Relaxed point defects in TiB2O5 (P21/c)

Each is one defect in a periodic cell, named by the atoms that it adds and removes. Nearby atoms may have rearranged, and its site needn't be the most stable one. Unless it was free, the lattice is the bulk crystal's, which may come from another functional.

One O vacancy (B32O79Ti16, charge +2), relaxed in r2SCAN:
127
Lattice="8.519 -6.7753 0.0764 -8.519 -6.7753 -0.0764 0.0436 -6.7753 -8.7936" pbc="T T T"
O 0.897 -17.619 -8.604
O -3.29 -10.797 -8.543
O 0.997 -10.793 -8.536
O 5.239 -10.795 -8.525
B 1.735 -18.648 -8.393
O -2.768 -15.087 -8.276
O 1.473 -15.092 -8.224
O 5.814 -15.028 -8.222
B -2.193 -11.696 -8.16
O 1.525 -8.262 -8.245
B 2.062 -11.703 -8.134
B 6.314 -11.67 -8.103
O -7.003 -12.756 -7.452
O -2.827 -12.828 -7.462
O 1.4 -12.821 -7.449
O 5.672 -12.786 -7.391
Ti -4.087 -9.322 -7.368
Ti -0.054 -16.171 -7.346
B -2.249 -14.146 -7.31
B 1.992 -14.132 -7.266
Ti 0.062 -9.486 -7.317
Ti 4.285 -9.479 -7.281
O -1.249 -17.912 -7.189
O -0.827 -14.174 -7.202
O -5.057 -14.146 -7.197
O 3.42 -14.123 -7.158
B 6.289 -14.072 -7.225
O -1.235 -11.187 -7.175
B 2.05 -7.363 -7.239
O -0.815 -7.286 -7.171
O 3.027 -11.205 -7.132
O -3.393 -10.704 -6.098
O -2.946 -7.795 -6.087
O 0.909 -17.5 -6.037
O -2.915 -14.583 -6.041
O 1.316 -14.553 -6.013
O 0.908 -10.756 -6.003
B -1.951 -10.74 -5.952
O 5.17 -10.715 -5.97
O 1.334 -7.783 -6.011
Ti 0.053 -12.841 -5.867
B 2.333 -10.755 -5.89
B 6.589 -10.733 -5.859
O -5.614 -9.47 -5.869
Ti -4.137 -12.972 -5.842
Ti 4.287 -12.834 -5.841
O -1.348 -9.429 -5.778
Ti -0.001 -6.106 -5.827
O -1.315 -16.206 -5.726
B -6.343 -10.633 -5.706
O 2.913 -9.442 -5.716
O -5.718 -11.7 -5.056
B -1.988 -8.316 -5.076
B -1.963 -15.087 -5.035
B 2.27 -15.064 -5.038
O -1.478 -11.695 -4.97
B 2.28 -8.321 -5.009
O 2.827 -11.704 -4.913
O 7.076 -11.703 -4.89
O -0.905 -14.182 -4.635
O 3.356 -14.215 -4.624
O -0.922 -7.423 -4.649
O 3.372 -7.445 -4.594
O -3.292 -6.138 -4.195
O -3.283 -12.93 -4.144
O 0.973 -12.908 -4.147
O 0.963 -6.151 -4.135
O -7.022 -8.653 -3.941
O -2.788 -8.636 -3.912
B -2.217 -12.001 -3.763
O 1.505 -8.625 -3.818
O 5.762 -8.628 -3.783
B -2.225 -5.242 -3.776
B 2.043 -12.012 -3.73
B 2.039 -5.28 -3.727
O -2.886 -10.893 -3.076
O 1.38 -10.895 -3.047
O 5.639 -10.896 -3.009
Ti -4.226 -7.48 -2.968
O 1.402 -4.138 -3.049
Ti 0.037 -14.259 -2.921
B -6.532 -9.593 -2.942
B -2.315 -9.572 -2.92
Ti 0.018 -7.469 -2.891
O -1.238 -12.486 -2.771
O -5.118 -9.607 -2.836
O -0.885 -9.573 -2.808
B 1.98 -9.589 -2.841
B 6.242 -9.596 -2.822
Ti 4.289 -7.506 -2.821
O -1.259 -5.743 -2.78
O -0.856 -2.839 -2.778
O 3.009 -12.522 -2.737
O 3.401 -9.613 -2.691
O 3.003 -5.793 -2.747
O -3.003 -9.108 -1.684
O 0.91 -13.017 -1.616
Ti -0.065 -10.839 -1.569
O 1.28 -9.154 -1.606
O 5.554 -9.153 -1.566
B -6.186 -6.231 -1.603
O -3.385 -6.161 -1.644
O 0.892 -6.237 -1.609
O 5.158 -6.229 -1.57
O 1.29 -2.362 -1.631
B -1.942 -12.968 -1.54
Ti -4.268 -10.855 -1.515
B -1.961 -6.169 -1.537
B 2.314 -6.224 -1.486
Ti 0.01 -4.078 -1.482
Ti 4.295 -10.875 -1.432
O -5.588 -7.524 -1.417
O -1.387 -7.486 -1.362
O 2.911 -7.538 -1.273
O 7.179 -7.507 -1.315
B -6.264 -8.625 -0.708
B -2.046 -8.606 -0.682
O -1.466 -12.014 -0.561
B 2.231 -8.657 -0.584
B 6.547 -8.618 -0.608
O -5.755 -5.275 -0.551
O -1.468 -5.214 -0.564
O 2.792 -5.244 -0.531
O -5.213 -9.531 -0.287
O -0.969 -9.501 -0.286
O -0.921 -2.733 -0.244
O 3.284 -9.564 -0.084

One Ti vacancy (B32O80Ti15, charge -4), loosely relaxed in r2SCAN:
127
Lattice="8.519 -6.7753 0.0764 -8.519 -6.7753 -0.0764 0.0436 -6.7753 -8.7936" pbc="T T T"
O 0.976 -17.572 -8.559
O -3.283 -10.807 -8.597
O 0.998 -10.792 -8.568
O 5.223 -10.865 -8.511
O -2.717 -15.109 -8.261
O 5.682 -15.09 -8.239
O 1.518 -15.049 -8.242
B -6.494 -11.731 -8.227
B -2.209 -11.704 -8.164
O 1.533 -8.331 -8.239
B 2.049 -11.672 -8.126
B 6.362 -11.695 -8.074
O -7.089 -12.837 -7.66
O -2.879 -12.824 -7.501
O 1.404 -12.797 -7.457
Ti -4.219 -9.458 -7.363
Ti 0.003 -16.289 -7.301
B -2.26 -14.119 -7.293
B 2.021 -14.099 -7.266
O 5.803 -12.855 -7.347
Ti 4.288 -9.503 -7.267
Ti 0.003 -9.338 -7.303
O -0.843 -7.687 -7.338
B -2.209 -7.446 -7.31
O -1.293 -17.832 -7.205
O -5.109 -14.109 -7.184
O -0.844 -14.07 -7.159
O 3.448 -14.065 -7.158
O -5.501 -11.175 -7.23
O -1.254 -11.181 -7.169
B 1.922 -7.309 -7.234
O 3.003 -11.168 -7.134
O 0.986 -17.187 -6.074
O -3.359 -10.741 -6.062
O -2.926 -7.848 -6.06
O -2.959 -14.545 -6.05
O 1.38 -14.493 -6.002
O 0.914 -10.787 -5.959
O 5.146 -10.771 -5.985
B -6.171 -10.686 -6.002
O 1.316 -7.872 -6.043
Ti -4.298 -12.873 -5.94
Ti 0.063 -12.815 -5.876
B -1.942 -10.763 -5.924
B 2.328 -10.766 -5.874
Ti 4.39 -12.863 -5.827
B 6.604 -10.754 -5.824
O -5.503 -9.393 -5.782
O -1.376 -16.173 -5.747
O -1.337 -9.488 -5.668
O 2.961 -9.465 -5.696
B -1.994 -15.075 -5.059
B 2.228 -8.338 -5.064
B 2.322 -15.045 -5.03
O -1.487 -11.75 -4.958
O -5.744 -11.673 -5.019
B -1.995 -8.368 -5.012
O 2.847 -11.724 -4.913
O 7.04 -11.585 -4.808
O -0.91 -14.199 -4.634
O 3.397 -14.18 -4.605
O 3.305 -7.419 -4.594
O -0.989 -7.524 -4.517
O -3.335 -12.939 -4.176
O -3.259 -6.149 -4.163
O 0.954 -12.895 -4.139
O 1.088 -6.196 -3.992
O -2.851 -8.715 -3.878
O 1.47 -8.708 -3.89
O -6.997 -8.591 -3.927
B -2.264 -12.063 -3.767
O 5.72 -8.628 -3.813
B -2.194 -5.193 -3.777
B 2.051 -12.033 -3.737
B 2.034 -5.209 -3.721
O -2.945 -10.951 -3.071
Ti 0.067 -7.335 -3.107
O 1.355 -4.076 -3.084
O 1.425 -10.919 -3.02
O 5.608 -10.882 -2.952
Ti 0.003 -14.269 -2.914
B -6.549 -9.563 -2.949
B -2.326 -9.649 -2.89
B 1.97 -9.583 -2.878
Ti -4.214 -7.489 -2.938
Ti 4.245 -7.468 -2.883
O -1.297 -12.568 -2.777
O 3.008 -12.571 -2.758
O -0.926 -9.77 -2.79
O -5.136 -9.587 -2.816
O 3.396 -9.565 -2.757
B 6.222 -9.568 -2.829
O -1.249 -5.685 -2.752
O 7.637 -9.558 -2.726
O 3.045 -5.628 -2.689
O -2.988 -9.153 -1.656
O -3.362 -6.224 -1.655
O 0.902 -13.025 -1.637
O 1.287 -9.144 -1.635
O 5.522 -9.105 -1.6
B -6.2 -6.203 -1.584
O 1.284 -2.339 -1.633
B -1.955 -12.988 -1.516
Ti -4.276 -10.89 -1.513
Ti -0.002 -10.834 -1.49
B -1.934 -6.21 -1.542
O 5.146 -6.244 -1.543
B 2.29 -6.117 -1.47
O 0.888 -6.029 -1.505
Ti 0.015 -4.123 -1.457
Ti 4.255 -10.835 -1.444
O -5.591 -7.499 -1.355
O -1.358 -7.512 -1.387
O 2.833 -7.469 -1.38
O 7.163 -7.516 -1.253
B -6.268 -8.623 -0.694
B -1.985 -8.623 -0.69
O -5.722 -5.184 -0.66
O -1.45 -12.024 -0.556
B 2.218 -8.607 -0.64
B 6.489 -8.646 -0.595
O -1.474 -5.267 -0.534
O 2.849 -5.247 -0.464
O -5.192 -9.531 -0.297
O -0.929 -9.52 -0.321
O -0.987 -2.783 -0.274
O 3.315 -9.479 -0.228

One Ti vacancy (B32O80Ti15, charge -3, atomic moments summing to 0.9 μB), loosely relaxed in r2SCAN:
127
Lattice="8.519 -6.7753 0.0764 -8.519 -6.7753 -0.0764 0.0436 -6.7753 -8.7936" pbc="T T T"
O 0.979 -17.565 -8.587
O -3.284 -10.806 -8.602
O 0.978 -10.816 -8.605
O 5.223 -10.869 -8.52
O -2.721 -15.116 -8.257
O 5.676 -15.083 -8.25
O 1.515 -15.039 -8.259
B -6.49 -11.73 -8.243
B -2.213 -11.708 -8.177
O 1.547 -8.367 -8.171
B 2.035 -11.684 -8.139
B 6.36 -11.698 -8.071
O -7.106 -12.839 -7.719
O -2.873 -12.831 -7.517
O 1.392 -12.806 -7.464
Ti -4.233 -9.464 -7.37
Ti -0.015 -16.261 -7.296
B -2.257 -14.123 -7.295
B 2.018 -14.105 -7.27
O 5.802 -12.855 -7.346
Ti 4.285 -9.518 -7.275
Ti -0.04 -9.376 -7.339
O -0.847 -7.707 -7.343
B -2.215 -7.447 -7.317
O -1.301 -17.821 -7.207
O -5.105 -14.063 -7.165
O -0.84 -14.091 -7.163
O 3.443 -14.08 -7.158
O -5.521 -11.173 -7.232
O -1.263 -11.185 -7.183
B 1.924 -7.274 -7.207
O 2.989 -11.177 -7.142
O 0.97 -17.179 -6.097
O -3.374 -10.78 -6.059
O -2.928 -7.846 -6.065
O -2.951 -14.532 -6.044
O 1.373 -14.508 -6.007
O 0.899 -10.788 -5.979
O 5.136 -10.767 -5.991
B -6.196 -10.694 -6.003
O 1.349 -7.739 -5.967
Ti -4.267 -12.871 -5.938
Ti 0.062 -12.822 -5.874
B -1.953 -10.778 -5.933
B 2.31 -10.756 -5.885
Ti 4.382 -12.862 -5.827
B 6.6 -10.753 -5.824
O -5.509 -9.412 -5.764
O -1.376 -16.171 -5.744
O -1.36 -9.497 -5.68
O 2.926 -9.439 -5.742
B -1.987 -15.071 -5.057
B 2.319 -15.051 -5.031
O -5.812 -11.722 -5.029
O -1.471 -11.748 -4.965
B -2.017 -8.381 -5.03
B 2.247 -8.31 -5.045
O 2.838 -11.694 -4.906
O 7.04 -11.584 -4.81
O -0.909 -14.195 -4.624
O 3.388 -14.173 -4.618
O -0.986 -7.549 -4.498
O 3.339 -7.433 -4.549
O -3.306 -12.928 -4.161
O -3.269 -6.144 -4.174
O 0.957 -12.892 -4.147
O -2.873 -8.705 -3.893
O 1.465 -8.74 -3.9
O -6.995 -8.578 -3.914
B -2.236 -12.046 -3.764
O 5.725 -8.641 -3.821
O 1.099 -6.248 -3.788
B -2.192 -5.207 -3.782
B 2.045 -12.029 -3.739
B 2.061 -5.198 -3.685
O -2.888 -10.921 -3.064
O 1.372 -4.063 -3.071
O 1.403 -10.927 -2.999
Ti -0.04 -7.577 -3.025
Ti 0.018 -14.252 -2.912
O 5.62 -10.89 -2.94
B -2.314 -9.605 -2.901
B 1.976 -9.6 -2.878
B -6.541 -9.543 -2.934
Ti -4.226 -7.482 -2.942
Ti 4.301 -7.475 -2.882
O 3 -12.58 -2.762
O -1.26 -12.529 -2.769
O -5.129 -9.569 -2.81
O -0.892 -9.612 -2.817
O 3.393 -9.593 -2.757
B 6.221 -9.575 -2.832
O -1.251 -5.719 -2.762
O 7.638 -9.562 -2.724
O 3.095 -5.599 -2.682
O -2.987 -9.139 -1.658
O -3.365 -6.235 -1.658
O 0.903 -13.012 -1.628
O 1.283 -9.117 -1.647
O 5.513 -9.09 -1.612
B -6.198 -6.203 -1.576
B -1.939 -6.204 -1.554
O 0.918 -6.08 -1.613
O 1.279 -2.319 -1.617
B -1.939 -12.972 -1.515
Ti -4.258 -10.885 -1.514
Ti 0.006 -10.849 -1.461
O 5.166 -6.214 -1.541
B 2.348 -6.135 -1.498
Ti -0.016 -4.087 -1.49
Ti 4.257 -10.839 -1.449
O -1.349 -7.513 -1.369
O 2.878 -7.476 -1.388
O -5.595 -7.493 -1.324
O 7.163 -7.507 -1.267
B -6.269 -8.623 -0.664
B -1.999 -8.637 -0.679
O -5.711 -5.175 -0.669
B 2.231 -8.598 -0.645
B 6.476 -8.628 -0.607
O -1.468 -5.266 -0.55
O -1.432 -12.026 -0.542
O 2.836 -5.263 -0.47
O -5.194 -9.543 -0.298
O -0.936 -9.529 -0.327
O -1.002 -2.782 -0.294
O 3.31 -9.484 -0.23

One B vacancy (B31O80Ti16, charge -3), relaxed in r2SCAN:
127
Lattice="8.519 -6.7753 0.0764 -8.519 -6.7753 -0.0764 0.0436 -6.7753 -8.7936" pbc="T T T"
O 0.876 -17.566 -8.575
O -3.228 -10.792 -8.558
O 0.99 -10.778 -8.565
O 5.231 -10.806 -8.517
O -2.782 -15.058 -8.286
O 1.503 -15.061 -8.25
O 5.756 -15.087 -8.21
B -2.198 -11.7 -8.154
O 1.478 -8.266 -8.249
B 2.047 -11.678 -8.141
B 6.312 -11.707 -8.1
O -2.885 -12.806 -7.487
O 1.383 -12.795 -7.459
Ti 0.098 -16.343 -7.381
O 5.672 -12.833 -7.403
B -2.296 -14.111 -7.29
B 1.986 -14.103 -7.268
O -7.184 -12.851 -7.281
Ti -4.231 -9.584 -7.331
Ti 0.05 -9.43 -7.297
Ti 4.29 -9.435 -7.26
O -1.26 -17.967 -7.188
B 6.256 -14.164 -7.235
O -5.142 -14.143 -7.206
O -0.878 -14.06 -7.182
O -1.213 -11.215 -7.153
O 3.008 -11.15 -7.158
O -0.85 -7.404 -7.203
B 1.949 -7.348 -7.216
O 3.401 -14.049 -7.15
O -5.273 -11.308 -7.068
O -2.974 -14.588 -6.068
O -7.571 -10.717 -6.13
O -2.942 -7.812 -6.061
O 1.314 -14.553 -6.03
Ti -4.325 -12.746 -5.967
B -6.143 -10.791 -6.018
O -3.278 -10.73 -5.969
O 0.924 -10.703 -6.02
O 5.161 -10.731 -5.991
O 1.272 -7.956 -5.998
Ti -0.008 -12.874 -5.903
Ti 4.297 -12.881 -5.858
B -1.881 -10.751 -5.9
B 2.337 -10.745 -5.903
B 6.588 -10.741 -5.866
O -5.603 -9.434 -5.851
Ti 0.08 -6.116 -5.909
O -1.342 -16.212 -5.764
O 2.969 -9.463 -5.65
O -1.306 -9.433 -5.744
B -1.995 -15.098 -5.087
B 2.276 -15.095 -5.058
B -1.99 -8.318 -5.059
O 2.796 -11.751 -4.969
B 2.269 -8.349 -4.999
O -1.399 -11.696 -4.92
O 7.07 -11.689 -4.889
O -5.718 -11.645 -4.917
O -0.925 -14.203 -4.67
O 3.374 -14.237 -4.656
O -0.933 -7.436 -4.622
O 3.306 -7.398 -4.613
O -3.314 -12.879 -4.207
O 0.921 -12.919 -4.166
O -3.292 -6.137 -4.191
O 0.97 -6.145 -4.135
O -2.801 -8.652 -3.903
O -7.022 -8.641 -3.946
B 2.014 -12.053 -3.775
B -2.227 -12.032 -3.768
O 1.502 -8.642 -3.803
O 5.745 -8.619 -3.811
B -2.222 -5.22 -3.787
B 2.01 -5.24 -3.705
O 1.411 -10.92 -3.068
O -2.837 -10.893 -3.038
O 5.642 -10.886 -3.022
Ti -4.256 -7.465 -2.964
O 1.366 -4.113 -2.993
Ti 0.016 -14.228 -2.905
O 2.955 -12.67 -2.858
B -6.553 -9.567 -2.938
B -2.264 -9.558 -2.906
Ti -0.003 -7.502 -2.928
Ti 4.271 -7.467 -2.91
O -1.289 -12.585 -2.788
O -5.133 -9.585 -2.82
B 1.997 -9.617 -2.85
B 6.22 -9.578 -2.82
O -0.855 -9.512 -2.809
O -1.254 -5.732 -2.78
O 3.411 -9.601 -2.742
O 7.65 -9.586 -2.706
O 2.991 -5.743 -2.72
O -2.999 -9.101 -1.678
O -3.363 -6.205 -1.674
O 0.907 -12.993 -1.62
O 1.323 -9.176 -1.599
O 5.554 -9.11 -1.59
O 0.889 -6.225 -1.598
O 5.138 -6.216 -1.578
B -6.178 -6.15 -1.596
O 1.287 -2.297 -1.636
B -1.959 -12.98 -1.535
Ti -4.251 -10.848 -1.514
B -1.95 -6.183 -1.549
B 2.303 -6.207 -1.489
Ti -0.018 -4.067 -1.471
Ti 4.234 -10.892 -1.405
Ti 0.068 -10.841 -1.371
O -1.367 -7.489 -1.353
O -5.58 -7.458 -1.324
O 2.91 -7.513 -1.32
O 7.174 -7.502 -1.253
O 2.873 -11.858 -0.752
B -6.269 -8.575 -0.695
B -2.039 -8.606 -0.671
O -1.483 -12.023 -0.564
B 2.273 -8.635 -0.607
B 6.498 -8.623 -0.587
O -1.462 -5.238 -0.556
O 2.794 -5.241 -0.516
O -5.217 -9.501 -0.285
O -1.006 -9.503 -0.269
O -0.946 -2.747 -0.245
O 3.334 -9.495 -0.148

One B vacancy (B31O80Ti16, charge -2, atomic moments summing to 0.9 μB), relaxed in r2SCAN:
127
Lattice="8.519 -6.7753 0.0764 -8.519 -6.7753 -0.0764 0.0436 -6.7753 -8.7936" pbc="T T T"
O 0.875 -17.56 -8.554
O 0.988 -10.781 -8.56
O -3.249 -10.763 -8.542
O 5.229 -10.793 -8.523
O -2.784 -15.056 -8.282
O 1.481 -15.052 -8.265
O 5.791 -15.055 -8.207
B -2.217 -11.688 -8.151
O 1.478 -8.261 -8.248
B 2.049 -11.682 -8.137
B 6.309 -11.689 -8.107
O -2.897 -12.802 -7.477
Ti 0.086 -16.333 -7.388
O 1.394 -12.798 -7.444
O 5.661 -12.81 -7.412
Ti -4.169 -9.435 -7.375
B -2.296 -14.106 -7.294
B 1.984 -14.115 -7.278
O -7.068 -12.829 -7.296
Ti 0.059 -9.441 -7.292
Ti 4.283 -9.443 -7.263
O -1.263 -17.954 -7.19
O -5.108 -14.219 -7.2
O -0.88 -14.056 -7.186
O 3.409 -14.087 -7.172
B 6.284 -14.107 -7.23
O -1.233 -11.205 -7.16
O 3.008 -11.151 -7.155
B 1.993 -7.377 -7.214
O -0.821 -7.324 -7.189
O -5.372 -11.495 -7.062
O -2.967 -14.58 -6.059
O -7.593 -10.797 -6.085
O -2.93 -7.79 -6.074
O 1.309 -14.575 -6.045
B -6.171 -10.843 -5.987
O -3.342 -10.686 -6.025
O 0.916 -10.705 -6.02
O 5.161 -10.725 -5.986
O 1.277 -7.935 -6.003
Ti -0.015 -12.872 -5.906
Ti 4.293 -12.875 -5.854
Ti -4.31 -12.845 -5.918
B 2.332 -10.751 -5.899
B -1.927 -10.739 -5.927
B 6.585 -10.734 -5.867
O -5.624 -9.478 -5.944
Ti 0.087 -6.069 -5.868
O -1.338 -16.209 -5.76
O -1.328 -9.424 -5.765
O 2.956 -9.471 -5.639
B -1.989 -15.096 -5.078
B 2.275 -15.127 -5.088
B -1.984 -8.306 -5.063
O 2.793 -11.763 -4.974
B 2.263 -8.353 -4.992
O -1.449 -11.687 -4.945
O 7.069 -11.694 -4.893
O -5.685 -11.627 -4.87
O 3.38 -14.276 -4.686
O -0.925 -14.198 -4.67
O -0.921 -7.425 -4.63
O 3.307 -7.409 -4.608
O -3.318 -12.892 -4.19
O 0.915 -12.92 -4.176
O -3.302 -6.133 -4.2
O 0.98 -6.132 -4.136
O -7.022 -8.67 -3.976
O -2.79 -8.643 -3.906
B 2.012 -12.061 -3.781
B -2.236 -12.024 -3.768
O 1.5 -8.639 -3.797
O 5.747 -8.619 -3.805
B -2.227 -5.224 -3.786
B 2.029 -5.235 -3.68
O 1.42 -10.924 -3.073
O -2.846 -10.888 -3.04
O 5.644 -10.887 -3.02
Ti -4.265 -7.476 -2.969
O 1.38 -4.117 -2.961
Ti 0.023 -14.226 -2.912
O 2.944 -12.7 -2.872
B -6.55 -9.561 -2.942
B -2.264 -9.556 -2.906
Ti -0.013 -7.508 -2.915
Ti 4.281 -7.477 -2.875
O -1.285 -12.573 -2.796
O -5.13 -9.564 -2.821
B 2.002 -9.622 -2.85
B 6.225 -9.579 -2.82
O -0.852 -9.512 -2.803
O -1.259 -5.739 -2.783
O 3.418 -9.6 -2.73
O 7.653 -9.59 -2.704
O 2.997 -5.76 -2.704
O -7.236 -9.05 -1.724
O -2.997 -9.098 -1.678
O -3.373 -6.202 -1.68
O 0.905 -12.98 -1.619
O 1.327 -9.19 -1.597
O 5.561 -9.101 -1.583
O 0.886 -6.24 -1.596
O 5.147 -6.229 -1.574
B -6.179 -6.149 -1.601
B -1.949 -12.972 -1.541
Ti -4.259 -10.837 -1.512
B -1.961 -6.179 -1.55
B 2.301 -6.216 -1.478
Ti -0.02 -4.065 -1.469
Ti 4.251 -10.893 -1.406
Ti 0.081 -10.849 -1.368
O -1.372 -7.483 -1.347
O 2.911 -7.522 -1.309
O 7.192 -7.492 -1.259
O -5.576 -7.449 -1.308
O 2.873 -11.839 -0.776
B -6.272 -8.568 -0.7
B -2.043 -8.601 -0.667
O -1.482 -12.011 -0.569
B 2.259 -8.634 -0.603
B 6.524 -8.611 -0.598
O -1.487 -5.222 -0.561
O 2.792 -5.247 -0.509
O -5.228 -9.507 -0.292
O -1 -9.495 -0.263
O -0.936 -2.738 -0.243
O 3.326 -9.487 -0.116

One interstitial O atom (B32O81Ti16, charge -2), loosely relaxed in r2SCAN:
129
Lattice="8.519 -6.7753 0.0764 -8.519 -6.7753 -0.0764 0.0436 -6.7753 -8.7936" pbc="T T T"
O 1.008 -17.672 -8.676
O -3.314 -10.778 -8.65
O 0.953 -10.83 -8.546
O 5.233 -10.808 -8.524
O -2.628 -15.057 -8.231
O 5.736 -15.072 -8.213
B -6.454 -11.739 -8.24
B 2.055 -11.715 -8.155
B -2.281 -11.641 -8.178
O 1.497 -8.319 -8.249
O -0.055 -14.91 -8.124
B 6.296 -11.723 -8.093
O 2.117 -15.324 -8.003
O 1.454 -12.888 -7.57
Ti 0.036 -16.42 -7.47
O -7.083 -12.841 -7.499
O -3.044 -12.756 -7.535
Ti -4.418 -9.437 -7.469
O 5.654 -12.813 -7.396
B -2.332 -13.997 -7.256
Ti -0.051 -9.461 -7.327
Ti 4.274 -9.442 -7.269
B 2.002 -7.392 -7.261
O -1.29 -17.963 -7.184
O -5.098 -14.193 -7.224
B 2.115 -14.1 -7.182
B 6.253 -14.126 -7.222
O -5.558 -11.122 -7.237
O -1.378 -11.037 -7.207
O -0.839 -7.365 -7.207
O 2.993 -11.169 -7.145
O 3.527 -13.969 -6.995
O -1.048 -13.504 -6.911
O -2.964 -14.521 -6.036
O -7.62 -10.871 -6.014
O 0.881 -10.762 -6.024
O -3.423 -10.711 -6.025
O 5.158 -10.714 -5.96
O 1.306 -7.807 -6.013
O -2.908 -7.722 -6.026
O 1.406 -14.419 -5.943
Ti -4.214 -12.811 -5.879
B -6.222 -10.754 -5.941
B 2.303 -10.756 -5.9
B -2.004 -10.692 -5.925
B 6.59 -10.7 -5.86
Ti 0.078 -6.048 -5.86
O -1.34 -16.169 -5.769
Ti 0.104 -12.8 -5.817
Ti 4.369 -12.799 -5.778
O -5.648 -9.433 -5.738
O -1.358 -9.391 -5.736
O 2.9 -9.447 -5.701
B -1.953 -15.066 -5.06
B -1.978 -8.265 -5.055
B 2.281 -15.061 -4.973
O -5.668 -11.712 -4.988
B 2.266 -8.313 -5.018
O 2.79 -11.711 -4.91
O 7.076 -11.681 -4.885
O -1.459 -11.613 -4.928
O -0.89 -14.191 -4.584
O -0.907 -7.391 -4.616
O 3.348 -7.427 -4.607
O 3.378 -14.211 -4.512
O -3.278 -12.878 -4.17
O -3.254 -6.134 -4.125
O 0.987 -6.145 -4.148
O 0.987 -12.903 -4.011
O -7.041 -8.64 -3.893
O -2.794 -8.62 -3.905
B -2.209 -11.968 -3.762
O 1.478 -8.618 -3.837
O 5.759 -8.619 -3.812
B -2.186 -5.227 -3.762
B 2.042 -11.993 -3.68
B 2.051 -5.26 -3.733
O -2.864 -10.861 -3.031
O 1.387 -10.859 -3.007
O 5.652 -10.882 -3.034
O 1.387 -4.144 -3.046
Ti 0.053 -14.244 -2.9
B -6.549 -9.609 -2.934
B -2.284 -9.533 -2.923
O -0.864 -9.53 -2.881
Ti -4.205 -7.497 -2.934
Ti 0.027 -7.502 -2.902
Ti 4.29 -7.494 -2.893
O -5.134 -9.636 -2.821
O 3.398 -9.565 -2.822
B 6.25 -9.573 -2.837
B 1.976 -9.549 -2.844
O -0.857 -2.849 -2.79
O -1.245 -12.464 -2.744
O 3.035 -12.462 -2.691
O 3.008 -5.782 -2.749
O -1.22 -5.7 -2.746
O -3.039 -9.039 -1.695
O 0.91 -13.014 -1.57
O 5.542 -9.136 -1.614
O 1.297 -9.047 -1.588
O -3.346 -6.193 -1.639
O 0.919 -6.234 -1.608
O 5.149 -6.205 -1.591
O 1.288 -2.4 -1.611
B -1.959 -12.99 -1.53
Ti -4.244 -10.851 -1.521
Ti -0.081 -10.906 -1.526
Ti 4.284 -10.937 -1.53
B -6.193 -6.215 -1.549
B -1.932 -6.189 -1.519
B 2.334 -6.204 -1.496
Ti -0.001 -4.107 -1.479
O -5.617 -7.542 -1.44
O -1.351 -7.517 -1.402
O 2.979 -7.493 -1.274
O 7.145 -7.53 -1.337
B -6.277 -8.643 -0.703
B -2.006 -8.636 -0.695
B 2.365 -8.656 -0.643
B 6.482 -8.628 -0.606
O 2.807 -5.198 -0.559
O -1.463 -12.139 -0.497
O -1.133 -9.767 -0.498
O -5.657 -5.349 -0.537
O -1.474 -5.254 -0.517
O 3.391 -9.645 -0.437
O -5.188 -9.503 -0.277
O -0.95 -2.732 -0.283
